Relaxed structures from a DFT study of these cases:
- a 2-atom Rh cluster on α-cristobalite SiO2(101) with 4.9 Si-CH3 per nm²
- a single Rh adatom on α-cristobalite SiO2(101) with 4.9 Si-CH3 per nm²
- a 3-atom Rh cluster on α-cristobalite SiO2(101) with 4.9 Si-CH3 per nm²
- a 4-atom Rh cluster on α-cristobalite SiO2(101) with 4.9 Si-CH3 per nm²
- a 5-atom Rh cluster on α-cristobalite SiO2(101) with 4.9 Si-CH3 per nm²
- a 6-atom Rh cluster on α-cristobalite SiO2(101) with 4.9 Si-CH3 per nm²

They can include metastable forms and reference structures, such as a clean host or a free molecule. Learned potentials proposed many of the starting structures, and made any amorphous part.

A slab (C8H32O56Rh2Si32, net moment 4 μB), relaxed in r2SCAN+rVV10 with the first 40 atoms held:
130
Lattice="12.8567 0 0 -2.0524 12.6918 0 0 0 27.8" pbc="T T F"
H 7.08 2.814 2
H 3.353 5.987 2
H -0.375 9.16 2
H 8.755 12.333 2
H 1.73 0.184 2.474
H 10.859 3.357 2.474
H 7.132 6.53 2.474
H 3.405 9.703 2.474
O 5.86 1.102 3.332
O 2.133 4.275 3.332
O 11.262 7.448 3.332
O 7.535 10.621 3.332
Si 6.589 2.542 3.355
Si 2.862 5.715 3.355
Si -0.866 8.888 3.355
Si 8.264 12.061 3.355
Si 2.254 0.294 3.843
O 9.266 0.518 3.774
Si 11.383 3.467 3.843
O 5.539 3.691 3.774
Si 7.656 6.64 3.843
O 1.812 6.864 3.774
Si 3.929 9.813 3.843
O 10.942 10.037 3.774
O 0 2.816 3.898
O 9.129 5.989 3.898
O 5.402 9.162 3.898
O 1.675 12.335 3.898
Si 5.232 0.017 4.345
O 2.383 1.84 4.29
Si 1.505 3.19 4.345
O 11.512 5.013 4.29
Si 10.634 6.363 4.345
O 7.785 8.186 4.29
Si 6.907 9.536 4.345
O 4.058 11.359 4.29
O 7.806 2.577 4.414
O 4.078 5.75 4.414
O 0.351 8.923 4.414
O 9.48 12.096 4.414
Si 9.104 1.719 4.845
Si 5.375 4.893 4.843
Si 1.649 8.066 4.844
Si 10.778 11.24 4.842
O 10.407 2.673 4.867
O 6.681 5.845 4.864
O 2.954 9.02 4.864
O -0.773 12.19 4.865
O 5.258 0.641 5.833
O 1.546 3.827 5.833
O 10.682 6.965 5.842
O 6.947 10.156 5.841
O 8.918 1.118 6.336
O 5.164 4.298 6.324
O 1.445 7.477 6.329
O 10.554 10.656 6.327
Si 4.756 0.376 7.341
O 0.252 2.101 7.293
Si 1.005 3.533 7.324
Si 10.152 6.705 7.342
Si 6.435 9.881 7.345
O 9.393 5.282 7.4
O 5.723 8.44 7.391
O 1.989 11.626 7.417
O 9.126 7.891 7.728
Si 9.552 1.278 7.81
O 3.706 1.519 7.774
O 7.272 3.762 7.824
Si 5.808 4.443 7.797
O -0.034 4.681 7.781
O 3.57 6.962 7.823
Si 2.096 7.62 7.8
O -0.166 10.129 7.784
Si -1.63 10.806 7.787
O 5.385 11.024 7.786
O 11.022 0.597 7.902
O 5.971 5.989 8.242
O -1.476 12.354 8.231
O 9.673 2.818 8.256
O 2.227 9.166 8.26
O 6.015 0.462 8.355
Si 12.544 1.018 8.366
O 2.215 3.551 8.4
Si 8.75 4.157 8.376
O 11.369 6.753 8.408
Si 5.057 7.328 8.369
O 7.681 9.953 8.395
Si 1.307 10.502 8.37
O 4.832 3.694 8.839
O 1.134 6.842 8.834
O 10.264 10.046 8.844
O 8.619 0.442 8.857
Si 3.536 2.719 8.858
Si -0.18 5.892 8.86
Si 8.976 9.049 8.856
Si 5.194 12.228 8.861
C -0.241 1.724 10.066
C 8.657 4.694 10.135
C 4.977 7.903 10.118
C 1.138 11.059 10.121
Rh 8.307 11.866 10.123
H 0.591 2.423 10.173
H 4.151 8.607 10.238
H 0.262 11.704 10.214
H 11.691 2.261 10.281
H 7.809 5.365 10.277
H 5.889 8.407 10.443
H 9.554 5.216 10.467
C 8.804 8.341 10.54
H 2.001 11.616 10.486
C 3.371 2.087 10.578
C -0.37 5.299 10.591
H 7.991 7.617 10.599
H 4.022 10.93 10.563
C 4.87 11.616 10.559
H 2.591 1.333 10.676
H 11.68 4.575 10.704
H -0.152 0.938 10.818
H 8.511 3.825 10.782
H 4.797 7.06 10.789
H 9.733 7.829 10.805
H 0.985 10.199 10.777
H 4.317 1.638 10.889
H 0.554 4.826 10.928
H 5.744 11.097 10.961
H 4.652 12.446 11.234
H 3.147 2.9 11.271
H -0.571 6.143 11.254
H 8.631 9.134 11.271
Rh 8.436 12.111 12.348

A slab (C8H32O56Rh2Si32, net moment 4 μB), relaxed in r2SCAN+rVV10 with the first 40 atoms held:
130
Lattice="12.8567 0 0 -2.0524 12.6918 0 0 0 27.8" pbc="T T F"
H 7.08 2.814 2
H 3.353 5.987 2
H -0.375 9.16 2
H 8.755 12.333 2
H 1.73 0.184 2.474
H 10.859 3.357 2.474
H 7.132 6.53 2.474
H 3.405 9.703 2.474
O 5.86 1.102 3.332
O 2.133 4.275 3.332
O 11.262 7.448 3.332
O 7.535 10.621 3.332
Si 6.589 2.542 3.355
Si 2.862 5.715 3.355
Si -0.866 8.888 3.355
Si 8.264 12.061 3.355
Si 2.254 0.294 3.843
O 9.266 0.518 3.774
Si 11.383 3.467 3.843
O 5.539 3.691 3.774
Si 7.656 6.64 3.843
O 1.812 6.864 3.774
Si 3.929 9.813 3.843
O 10.942 10.037 3.774
O 0 2.816 3.898
O 9.129 5.989 3.898
O 5.402 9.162 3.898
O 1.675 12.335 3.898
Si 5.232 0.017 4.345
O 2.383 1.84 4.29
Si 1.505 3.19 4.345
O 11.512 5.013 4.29
Si 10.634 6.363 4.345
O 7.785 8.186 4.29
Si 6.907 9.536 4.345
O 4.058 11.359 4.29
O 7.806 2.577 4.414
O 4.078 5.75 4.414
O 0.351 8.923 4.414
O 9.48 12.096 4.414
Si 9.104 1.72 4.843
Si 5.375 4.893 4.843
Si 1.649 8.066 4.843
Si 10.778 11.24 4.843
O 10.407 2.673 4.867
O 6.681 5.846 4.865
O 2.954 9.02 4.865
O -0.772 12.19 4.865
O 5.261 0.64 5.834
O 1.546 3.83 5.831
O 10.683 6.961 5.843
O 6.944 10.157 5.842
O 8.912 1.115 6.331
O 5.163 4.3 6.325
O 1.444 7.475 6.327
O 10.559 10.657 6.329
Si 4.749 0.375 7.339
O 0.249 2.107 7.29
Si 1.003 3.538 7.322
Si 10.149 6.71 7.343
Si 6.425 9.878 7.343
O 9.383 5.29 7.409
O 5.712 8.437 7.385
O 1.974 11.627 7.403
O 9.128 7.904 7.719
Si 9.55 1.277 7.803
O 3.703 1.521 7.772
O 7.269 3.762 7.829
Si 5.804 4.443 7.8
O -0.034 4.689 7.779
O 3.564 6.96 7.824
Si 2.092 7.623 7.799
O -0.174 10.129 7.806
Si -1.634 10.813 7.793
O 5.377 11.02 7.788
O 11.021 0.6 7.886
O 9.671 2.819 8.246
O 5.965 5.989 8.247
O 2.228 9.171 8.25
O -1.477 12.363 8.23
O 6.004 0.45 8.36
Si 12.537 1.024 8.361
O 2.213 3.555 8.398
Si 8.748 4.155 8.379
O 11.365 6.754 8.409
Si 5.051 7.328 8.37
O 7.666 9.948 8.402
Si 1.307 10.506 8.37
O 8.618 0.44 8.848
O 4.828 3.694 8.84
O 1.129 6.851 8.835
O 10.246 10.066 8.849
Si 3.531 2.719 8.858
Si -0.183 5.896 8.861
Si 8.969 9.053 8.854
Si 5.193 12.228 8.862
C -0.26 1.736 10.061
C 8.662 4.675 10.144
C 4.968 7.913 10.116
C 1.174 11.071 10.12
Rh 8.321 11.84 10.119
H 0.548 2.464 10.157
H 4.141 8.616 10.228
H 0.295 11.709 10.233
H 11.655 2.241 10.282
H 7.813 5.342 10.301
H 5.879 8.419 10.44
H 9.561 5.195 10.476
C 8.805 8.322 10.529
H 2.041 11.639 10.456
C 3.357 2.087 10.576
C -0.371 5.301 10.591
H 7.983 7.609 10.585
H 4.067 10.92 10.597
C 4.895 11.629 10.57
H 2.558 1.353 10.673
H 11.702 4.552 10.696
H -0.136 0.956 10.815
H 8.524 3.798 10.781
H 4.786 7.073 10.791
H 9.73 7.793 10.774
H 1.048 10.216 10.788
H 4.291 1.615 10.888
H 0.564 4.858 10.939
H 5.789 11.142 10.972
H 4.662 12.464 11.234
H 3.152 2.905 11.27
H -0.607 6.139 11.252
H 8.652 9.105 11.277
Rh 8.5 12.052 12.346

A slab (C8H32O56Rh2Si32), relaxed in r2SCAN+rVV10 with the first 40 atoms held:
130
Lattice="12.8567 0 0 -2.0524 12.6918 0 0 0 27.8" pbc="T T F"
H 7.08 2.814 2
H 3.353 5.987 2
H -0.375 9.16 2
H 8.755 12.333 2
H 1.73 0.184 2.474
H 10.859 3.357 2.474
H 7.132 6.53 2.474
H 3.405 9.703 2.474
O 5.86 1.102 3.332
O 2.133 4.275 3.332
O 11.262 7.448 3.332
O 7.535 10.621 3.332
Si 6.589 2.542 3.355
Si 2.862 5.715 3.355
Si -0.866 8.888 3.355
Si 8.264 12.061 3.355
Si 2.254 0.294 3.843
O 9.266 0.518 3.774
Si 11.383 3.467 3.843
O 5.539 3.691 3.774
Si 7.656 6.64 3.843
O 1.812 6.864 3.774
Si 3.929 9.813 3.843
O 10.942 10.037 3.774
O 0 2.816 3.898
O 9.129 5.989 3.898
O 5.402 9.162 3.898
O 1.675 12.335 3.898
Si 5.232 0.017 4.345
O 2.383 1.84 4.29
Si 1.505 3.19 4.345
O 11.512 5.013 4.29
Si 10.634 6.363 4.345
O 7.785 8.186 4.29
Si 6.907 9.536 4.345
O 4.058 11.359 4.29
O 7.806 2.577 4.414
O 4.078 5.75 4.414
O 0.351 8.923 4.414
O 9.48 12.096 4.414
Si 9.102 1.721 4.84
Si 5.374 4.892 4.85
Si 1.647 8.066 4.839
Si 10.777 11.242 4.837
O 10.408 2.674 4.864
O 6.682 5.843 4.866
O 2.957 9.008 4.861
O -0.776 12.194 4.861
O 5.361 0.632 5.827
O 10.677 6.976 5.844
O 6.927 10.145 5.847
O 1.553 3.792 5.854
O 8.887 1.139 6.326
O 5.155 4.324 6.348
O 1.432 7.445 6.316
O 10.538 10.663 6.317
Si 4.734 0.391 7.287
Si 10.13 6.787 7.349
O 1.869 11.707 7.311
O 0.091 2.308 7.448
Si 1.011 3.63 7.364
O 9.339 5.384 7.434
O 5.635 8.5 7.431
Si 6.392 9.926 7.354
O 3.743 1.641 7.552
Si 2.099 7.764 7.748
O 9.144 8.002 7.734
Si 9.498 1.336 7.804
Si 5.771 4.477 7.834
O 0.168 4.95 7.76
O -0.183 10.228 7.772
Si -1.641 10.902 7.763
O 5.375 11.116 7.757
O 10.952 0.644 7.894
O 7.245 3.821 7.883
O 3.502 6.979 7.89
O 2.337 9.333 7.974
O -1.501 12.48 8.116
O 9.67 2.897 8.2
O 5.9 6.025 8.285
O 5.875 0.414 8.446
Si 12.444 1.069 8.372
Si 8.739 4.216 8.387
O 11.343 6.825 8.429
Si 4.998 7.374 8.409
O 7.613 9.986 8.419
Si 1.304 10.59 8.397
O 2.202 3.532 8.466
O 8.49 0.629 8.845
Si 3.545 2.677 8.77
Si 8.963 9.183 8.84
O 10.234 10.195 8.84
O 4.802 3.696 8.88
Si -0.139 6.089 8.868
O 1.056 7.227 8.911
Si 5.18 12.294 8.862
H 2.595 0.862 10.033
C 12.439 1.531 10.159
C 8.696 4.733 10.157
C 4.92 7.947 10.158
C 3.377 1.629 10.305
H 7.896 5.459 10.312
H 4.141 8.708 10.267
H 11.611 2.214 10.364
Rh 0.969 9.339 10.376
Rh 1.399 11.811 10.402
H 4.365 1.18 10.509
H 0.506 2.026 10.465
H 9.631 5.193 10.482
H 5.86 8.382 10.5
H 11.855 4.611 10.637
C -0.26 5.408 10.574
H 8.033 7.769 10.64
C 8.824 8.514 10.55
C 5.048 11.663 10.583
H -1.061 10.905 10.727
H 4.163 11.042 10.731
H 12.305 0.644 10.782
H 8.497 3.872 10.799
H 4.666 7.117 10.822
H 9.766 8.042 10.84
H 5.933 11.074 10.834
H 0.704 4.995 10.877
H 2.18 10.257 10.956
H 3.047 2.128 11.216
C -0.069 10.763 11.176
H -0.535 6.184 11.293
H 8.62 9.316 11.263
H 4.994 12.499 11.285
H -0.067 10.849 12.274

A slab (C8H32O56Rh2Si32, net moment 2 μB), relaxed in PBEsol with the first 40 atoms held:
130
Lattice="12.8567 0 0 -2.0524 12.6918 0 0 0 27.8" pbc="T T F"
H 7.08 2.814 2
H 3.353 5.987 2
H -0.375 9.16 2
H 8.755 12.333 2
H 1.73 0.184 2.474
H 10.859 3.357 2.474
H 7.132 6.53 2.474
H 3.405 9.703 2.474
O 5.86 1.102 3.332
O 2.133 4.275 3.332
O 11.262 7.448 3.332
O 7.535 10.621 3.332
Si 6.589 2.542 3.355
Si 2.862 5.715 3.355
Si -0.866 8.888 3.355
Si 8.264 12.061 3.355
Si 2.254 0.294 3.843
O 9.266 0.518 3.774
Si 11.383 3.467 3.843
O 5.539 3.691 3.774
Si 7.656 6.64 3.843
O 1.812 6.864 3.774
Si 3.929 9.813 3.843
O 10.942 10.037 3.774
O 0 2.816 3.898
O 9.129 5.989 3.898
O 5.402 9.162 3.898
O 1.675 12.335 3.898
Si 5.232 0.017 4.345
O 2.383 1.84 4.29
Si 1.505 3.19 4.345
O 11.512 5.013 4.29
Si 10.634 6.363 4.345
O 7.785 8.186 4.29
Si 6.907 9.536 4.345
O 4.058 11.359 4.29
O 7.806 2.577 4.414
O 4.078 5.75 4.414
O 0.351 8.923 4.414
O 9.48 12.096 4.414
Si 10.78 11.234 4.849
Si 9.107 1.725 4.858
O 10.42 2.673 4.883
Si 5.382 4.891 4.855
O 6.685 5.853 4.881
Si 1.651 8.066 4.854
O 2.96 9.021 4.881
O -0.772 12.195 4.883
O 10.67 6.995 5.837
O 5.279 0.632 5.851
O 1.489 3.776 5.869
O 6.963 10.152 5.853
O 5.208 4.279 6.344
O 1.442 7.472 6.345
O 10.566 10.585 6.316
O 8.899 1.187 6.374
Si 4.774 0.356 7.367
Si 1.082 3.569 7.429
O 9.536 5.259 7.448
Si 10.2 6.732 7.361
O 5.729 8.415 7.383
Si 6.454 9.858 7.364
O 1.967 11.618 7.399
O 0.394 2.119 7.629
O 11.065 0.631 7.786
Si 9.575 1.266 7.844
O 3.735 1.515 7.818
O 7.43 3.814 7.778
Si 5.93 4.422 7.793
O 3.591 6.922 7.801
Si 2.128 7.617 7.809
O 9.106 7.848 7.791
O -0.132 10.047 7.8
Si -1.599 10.732 7.774
O 5.386 10.995 7.804
O 0.023 4.705 7.904
O -1.42 12.293 8.162
O 6.01 5.976 8.265
O 2.304 9.169 8.263
O 6.01 0.396 8.425
Si 12.543 0.901 8.427
O 9.713 2.788 8.45
O 2.397 3.698 8.377
O 11.478 6.912 8.351
Si 5.07 7.303 8.371
O 7.67 9.92 8.446
Si 1.336 10.479 8.374
Si 8.863 4.219 8.516
O 8.646 0.436 8.875
Si 3.636 2.755 8.875
O 5.021 3.615 8.873
Si -0.172 5.966 8.919
O 1.189 6.872 8.894
Si 8.981 9.049 8.888
O 10.298 10.01 8.864
Si 5.25 12.203 8.889
H 7.56 5.64 10.037
C 4.958 7.871 10.126
C 1.203 11.048 10.127
C 8.23 4.784 10.21
H 4.178 8.642 10.214
H 0.474 11.871 10.191
C 12.386 1.115 10.256
Rh 10.36 5.163 10.437
Rh 10.894 2.813 10.5
H 7.628 3.917 10.529
H 5.902 8.302 10.492
H 2.162 11.415 10.522
H 11.461 0.614 10.631
H -0.326 2.232 10.647
C 3.348 2.184 10.607
C 8.836 8.394 10.608
C 5.055 11.605 10.623
H 2.403 1.627 10.694
C -0.32 5.587 10.734
H 4.207 10.914 10.736
H 0.362 0.662 10.822
H 4.683 7.03 10.781
H 9.687 7.713 10.811
H 7.913 7.816 10.763
H 0.852 10.227 10.771
H 4.166 1.526 10.938
H 0.576 4.969 10.928
H 5.968 11.073 10.934
H 8.803 4.98 11.229
H 3.302 3.044 11.292
H -0.205 6.523 11.307
H 4.908 12.454 11.309
H 11.797 4.87 11.355
H 8.869 9.205 11.352

A slab (C8H32O56Rh2Si32, net moment 2 μB), relaxed in rev-vdW-DF2 with the first 40 atoms held:
130
Lattice="12.8567 0 0 -2.0524 12.6918 0 0 0 27.8" pbc="T T F"
H 7.08 2.814 2
H 3.353 5.987 2
H -0.375 9.16 2
H 8.755 12.333 2
H 1.73 0.184 2.474
H 10.859 3.357 2.474
H 7.132 6.53 2.474
H 3.405 9.703 2.474
O 5.86 1.102 3.332
O 2.133 4.275 3.332
O 11.262 7.448 3.332
O 7.535 10.621 3.332
Si 6.589 2.542 3.355
Si 2.862 5.715 3.355
Si -0.866 8.888 3.355
Si 8.264 12.061 3.355
Si 2.254 0.294 3.843
O 9.266 0.518 3.774
Si 11.383 3.467 3.843
O 5.539 3.691 3.774
Si 7.656 6.64 3.843
O 1.812 6.864 3.774
Si 3.929 9.813 3.843
O 10.942 10.037 3.774
O 0 2.816 3.898
O 9.129 5.989 3.898
O 5.402 9.162 3.898
O 1.675 12.335 3.898
Si 5.232 0.017 4.345
O 2.383 1.84 4.29
Si 1.505 3.19 4.345
O 11.512 5.013 4.29
Si 10.634 6.363 4.345
O 7.785 8.186 4.29
Si 6.907 9.536 4.345
O 4.058 11.359 4.29
O 7.806 2.577 4.414
O 4.078 5.75 4.414
O 0.351 8.923 4.414
O 9.48 12.096 4.414
Si 9.105 1.715 4.86
O 10.416 2.675 4.892
Si 5.377 4.889 4.86
O 6.688 5.848 4.891
Si 1.651 8.065 4.854
O 2.962 9.022 4.89
Si 10.778 11.232 4.856
O -0.77 12.194 4.891
O 5.285 0.652 5.848
O 6.963 10.166 5.85
O 1.498 3.79 5.869
O 10.691 6.988 5.851
O 8.902 1.084 6.34
O 5.157 4.285 6.349
O 1.439 7.453 6.339
O 10.562 10.584 6.327
Si 4.756 0.395 7.361
Si 1.051 3.598 7.421
Si 10.182 6.774 7.375
O 5.72 8.462 7.416
Si 6.444 9.911 7.367
O 1.938 11.658 7.387
O 9.446 5.339 7.485
O 0.314 2.167 7.612
O 7.369 3.774 7.742
O 11.06 0.573 7.823
Si 9.584 1.26 7.806
O 3.713 1.565 7.791
Si 5.889 4.435 7.794
O 3.602 6.916 7.796
Si 2.146 7.634 7.79
O 9.127 7.944 7.769
O -0.128 10.04 7.801
Si -1.586 10.755 7.778
O 5.381 11.065 7.785
O 0.013 4.767 7.872
O -1.375 12.328 8.132
O 9.76 2.823 8.205
O 6.039 5.994 8.247
O 2.346 9.198 8.201
O 5.973 0.435 8.448
Si 12.546 0.906 8.418
O 2.339 3.709 8.415
Si 8.833 4.148 8.41
O 11.417 6.889 8.443
Si 5.081 7.313 8.378
Si 1.35 10.488 8.355
O 7.662 9.994 8.453
O 8.617 0.529 8.886
Si 3.6 2.776 8.888
O 4.97 3.669 8.898
Si -0.156 5.993 8.936
O 1.177 6.943 8.887
Si 8.976 9.122 8.895
O 10.3 10.085 8.897
Si 5.24 12.262 8.893
C 1.221 11.016 10.129
C 8.388 4.569 10.187
H 7.742 5.46 10.172
C 4.939 7.84 10.151
H 0.46 11.804 10.227
C 12.449 1.111 10.272
H 4.134 8.582 10.254
H 7.766 3.708 10.488
Rh 10.574 4.998 10.544
H 5.863 8.287 10.54
H 2.167 11.41 10.523
H 11.42 0.774 10.588
H -0.104 2.191 10.596
C 3.337 2.157 10.612
C 8.803 8.445 10.609
C 5.075 11.625 10.623
H 2.428 1.546 10.693
H 7.957 7.75 10.697
H 4.268 10.889 10.727
H 0.308 0.471 10.811
H 0.806 4.985 10.845
C -0.12 5.582 10.766
H 4.683 6.972 10.778
H 0.914 10.164 10.754
H 4.192 1.544 10.933
H 9.718 7.894 10.885
H 6.017 11.141 10.923
Rh 11.13 2.752 11.153
H 9.005 4.652 11.201
H 3.243 3.002 11.312
H 0.041 6.523 11.314
H 8.662 9.254 11.341
H 4.885 12.453 11.322
H -0.781 4.914 11.483

A slab (C8H32O56Rh2Si32, net moment 4 μB), relaxed in PBEsol with the first 40 atoms held:
130
Lattice="12.8567 0 0 -2.0524 12.6918 0 0 0 27.8" pbc="T T F"
H 7.08 2.814 2
H 3.353 5.987 2
H -0.375 9.16 2
H 8.755 12.333 2
H 1.73 0.184 2.474
H 10.859 3.357 2.474
H 7.132 6.53 2.474
H 3.405 9.703 2.474
O 5.86 1.102 3.332
O 2.133 4.275 3.332
O 11.262 7.448 3.332
O 7.535 10.621 3.332
Si 6.589 2.542 3.355
Si 2.862 5.715 3.355
Si -0.866 8.888 3.355
Si 8.264 12.061 3.355
Si 2.254 0.294 3.843
O 9.266 0.518 3.774
Si 11.383 3.467 3.843
O 5.539 3.691 3.774
Si 7.656 6.64 3.843
O 1.812 6.864 3.774
Si 3.929 9.813 3.843
O 10.942 10.037 3.774
O 0 2.816 3.898
O 9.129 5.989 3.898
O 5.402 9.162 3.898
O 1.675 12.335 3.898
Si 5.232 0.017 4.345
O 2.383 1.84 4.29
Si 1.505 3.19 4.345
O 11.512 5.013 4.29
Si 10.634 6.363 4.345
O 7.785 8.186 4.29
Si 6.907 9.536 4.345
O 4.058 11.359 4.29
O 7.806 2.577 4.414
O 4.078 5.75 4.414
O 0.351 8.923 4.414
O 9.48 12.096 4.414
Si 9.106 1.719 4.856
O 10.414 2.674 4.884
Si 5.378 4.892 4.856
O 6.687 5.847 4.881
Si 1.652 8.065 4.856
O 2.96 9.022 4.882
Si 10.781 11.239 4.854
O -0.766 12.192 4.882
O 5.261 0.634 5.846
O 1.549 3.815 5.848
O 10.676 6.954 5.857
O 6.939 10.15 5.855
O 5.165 4.304 6.348
O 1.445 7.479 6.349
O 10.562 10.658 6.349
O 8.907 1.12 6.354
O 0.25 2.097 7.337
Si 4.762 0.371 7.363
Si 1.009 3.529 7.351
O 9.388 5.279 7.447
Si 10.152 6.705 7.37
O 5.723 8.423 7.427
Si 6.431 9.87 7.368
O 1.992 11.617 7.448
Si 9.559 1.27 7.83
O 3.706 1.517 7.798
Si 5.809 4.441 7.831
O -0.032 4.688 7.797
Si 2.098 7.62 7.829
O 9.126 7.9 7.757
O -0.159 10.115 7.829
Si -1.622 10.81 7.818
O 5.369 11.008 7.821
O 11.029 0.578 7.897
O 7.273 3.745 7.863
O 3.571 6.943 7.852
O 9.681 2.809 8.306
O 5.981 5.984 8.305
O 2.249 9.165 8.304
O -1.451 12.359 8.273
O 6.026 0.467 8.383
Si 12.535 1.008 8.41
O 2.215 3.554 8.442
Si 8.749 4.15 8.431
O 11.372 6.761 8.441
Si 5.052 7.321 8.424
O 7.678 9.963 8.428
Si 1.315 10.5 8.422
O 8.64 0.421 8.892
Si 3.536 2.709 8.9
O 4.835 3.691 8.884
Si -0.178 5.889 8.896
O 1.139 6.847 8.879
Si 8.979 9.056 8.901
O 10.268 10.062 8.889
Si 5.197 12.218 8.902
C 12.556 1.679 10.127
C 8.657 4.675 10.197
C 4.955 7.899 10.173
C 1.168 11.05 10.178
Rh 8.221 11.789 10.181
H 0.587 2.308 10.301
H 11.659 2.294 10.294
H 7.836 5.396 10.333
H 4.165 8.66 10.267
H 0.315 11.739 10.277
H 9.587 5.15 10.544
H 5.897 8.346 10.527
H 2.067 11.567 10.543
C 3.371 2.083 10.626
C -0.368 5.292 10.629
C 8.81 8.351 10.59
C 4.885 11.657 10.625
H 2.562 1.348 10.734
H 11.675 4.561 10.738
H 7.961 7.658 10.672
H 4.064 10.926 10.671
H 8.457 3.801 10.836
H 4.699 7.059 10.837
H 9.732 7.802 10.84
H 0.978 10.184 10.831
H 12.525 0.858 10.864
H 4.314 1.603 10.932
H 0.565 4.813 10.966
H 5.801 11.202 11.052
H 3.178 2.916 11.321
H -0.571 6.142 11.3
H 8.684 9.173 11.321
H 4.632 12.518 11.264
Rh 8.424 11.905 12.383

A slab (C8H32O56Rh2Si32, net moment 4 μB), relaxed in rev-vdW-DF2 with the first 40 atoms held:
130
Lattice="12.8567 0 0 -2.0524 12.6918 0 0 0 27.8" pbc="T T F"
H 7.08 2.814 2
H 3.353 5.987 2
H -0.375 9.16 2
H 8.755 12.333 2
H 1.73 0.184 2.474
H 10.859 3.357 2.474
H 7.132 6.53 2.474
H 3.405 9.703 2.474
O 5.86 1.102 3.332
O 2.133 4.275 3.332
O 11.262 7.448 3.332
O 7.535 10.621 3.332
Si 6.589 2.542 3.355
Si 2.862 5.715 3.355
Si -0.866 8.888 3.355
Si 8.264 12.061 3.355
Si 2.254 0.294 3.843
O 9.266 0.518 3.774
Si 11.383 3.467 3.843
O 5.539 3.691 3.774
Si 7.656 6.64 3.843
O 1.812 6.864 3.774
Si 3.929 9.813 3.843
O 10.942 10.037 3.774
O 0 2.816 3.898
O 9.129 5.989 3.898
O 5.402 9.162 3.898
O 1.675 12.335 3.898
Si 5.232 0.017 4.345
O 2.383 1.84 4.29
Si 1.505 3.19 4.345
O 11.512 5.013 4.29
Si 10.634 6.363 4.345
O 7.785 8.186 4.29
Si 6.907 9.536 4.345
O 4.058 11.359 4.29
O 7.806 2.577 4.414
O 4.078 5.75 4.414
O 0.351 8.923 4.414
O 9.48 12.096 4.414
Si 9.105 1.715 4.863
O 10.415 2.674 4.893
Si 5.376 4.89 4.861
O 6.689 5.846 4.891
Si 1.65 8.062 4.861
O 2.962 9.021 4.891
Si 10.779 11.236 4.86
O -0.765 12.191 4.891
O 5.259 0.644 5.846
O 1.549 3.839 5.843
O 10.682 6.964 5.856
O 6.95 10.159 5.857
O 5.149 4.284 6.347
O 8.908 1.099 6.357
O 1.431 7.46 6.351
O 10.544 10.644 6.352
O 0.246 2.098 7.301
Si 0.994 3.543 7.34
Si 4.735 0.379 7.358
O 9.376 5.284 7.439
Si 10.138 6.715 7.364
O 5.702 8.432 7.406
Si 6.418 9.882 7.365
O 1.965 11.619 7.432
O 9.101 7.912 7.736
Si 9.559 1.256 7.837
O 3.672 1.528 7.784
O 7.273 3.716 7.844
Si 5.811 4.425 7.824
O -0.063 4.691 7.796
O 3.569 6.915 7.844
Si 2.098 7.604 7.827
O -0.171 10.082 7.82
Si -1.63 10.795 7.82
O 5.349 11.029 7.794
O 11.029 0.558 7.927
O 9.704 2.807 8.284
O 6.001 5.978 8.276
O 2.26 9.159 8.284
O -1.438 12.352 8.26
O 5.986 0.474 8.4
Si 12.55 1.009 8.389
O 2.196 3.574 8.444
Si 8.75 4.136 8.416
Si 5.056 7.309 8.403
Si 1.307 10.485 8.407
O 11.351 6.777 8.45
O 7.641 9.962 8.461
O 8.613 0.438 8.901
Si 3.518 2.719 8.898
O 4.829 3.692 8.888
Si -0.198 5.896 8.901
O 1.131 6.845 8.886
Si 8.956 9.054 8.895
O 10.248 10.063 8.899
Si 5.175 12.228 8.894
C -0.256 1.722 10.099
H 0.572 2.435 10.209
C 8.632 4.633 10.196
C 4.956 7.873 10.165
C 1.139 11.025 10.172
H 11.661 2.255 10.304
H 7.788 5.322 10.345
H 4.15 8.613 10.275
H 0.267 11.687 10.275
Rh 8.261 11.869 10.377
H 5.887 8.333 10.523
C 3.357 2.077 10.624
H 9.541 5.125 10.565
C -0.389 5.3 10.642
H 7.987 7.579 10.631
C 8.806 8.307 10.577
H 4.036 10.895 10.625
H 2.018 11.562 10.552
C 4.869 11.611 10.606
H 2.564 1.324 10.726
H 8.453 3.737 10.811
H 11.67 4.555 10.753
H 4.721 7.018 10.818
H 9.747 7.785 10.813
H 0.97 10.146 10.814
H 12.699 0.934 10.86
H 4.309 1.617 10.931
H 0.551 4.846 10.989
H 5.767 11.115 11.012
H 3.142 2.899 11.323
H -0.614 6.151 11.303
H 8.646 9.086 11.339
H 4.631 12.449 11.279
Rh 8.478 12.077 12.584
